Relaxed point defects in ZnCd4Te5 (I-4)

Each is one defect in a periodic cell, named by the atoms that it adds and removes. Nearby atoms may have rearranged, and its site needn't be the most stable one. Unless it was free, the lattice is the bulk crystal's, which may come from another functional.

One Cd vacancy (Cd23Te30Zn6), relaxed in r2SCAN+rVV10:
59
Lattice="0 -10.1546 0 10.1546 0 0 0 0 19.3055" pbc="T T T"
Zn 0.03 -10.094 0.075
Cd 4.008 -2.155 0.085
Te 1.036 -8.021 1.31
Te 3.05 -4.345 1.528
Te 9.212 -1.957 1.499
Te 5.063 -10.147 1.581
Te 7.029 -6.03 1.688
Cd 2.917 -9.072 3.095
Cd 9.215 -7.195 3.09
Zn 5.007 -5.035 3.109
Cd 1.129 -3.057 3.107
Cd 7.145 -1.023 3.176
Te 4.121 -7.021 4.68
Te 6.01 -3.134 4.692
Te 10.15 -5.082 4.768
Te 1.943 -0.949 4.845
Te 8.223 -9.182 4.878
Cd 6.1 -8.07 6.389
Cd 2.067 -6.101 6.379
Cd 8.08 -4.065 6.379
Cd 4.036 -2.05 6.397
Zn 0.005 -0.015 6.388
Te 0.959 -8.216 7.926
Te 9.196 -1.954 7.924
Te 5.085 -10.147 8.028
Te 7.023 -6.031 8.132
Te 3.125 -4.118 8.119
Cd 7.154 -1.027 9.649
Cd 3.011 -9.122 9.651
Cd 9.134 -7.161 9.653
Zn 5.069 -5.07 9.651
Cd 1.017 -3.014 9.656
Te 4.126 -7.017 11.186
Te 6.023 -3.123 11.184
Te 10.149 -5.086 11.281
Te 8.215 -9.211 11.382
Te 1.942 -0.953 11.366
Cd 6.117 -8.074 12.914
Cd 2.071 -6.106 12.922
Cd 8.065 -4.062 12.908
Cd 4.041 -2.058 12.921
Zn 0.01 -0.007 12.925
Te 0.953 -8.211 14.441
Te 9.216 -1.974 14.434
Te 5.056 -10.126 14.531
Te 7.032 -6.038 14.644
Te 3.132 -4.116 14.617
Cd 7.149 -1.019 16.12
Cd 3.033 -9.037 16.217
Cd 9.184 -7.052 16.213
Zn 5.045 -5.146 16.181
Cd 0.983 -3.108 16.218
Te 6.04 -3.139 17.624
Te 8.2 -9.183 17.814
Te 3.92 -6.887 17.774
Te 1.942 -0.962 17.813
Te 0.24 -5.202 17.913
Cd 6.021 -8.028 19.231
Cd 8.172 -4.113 19.219
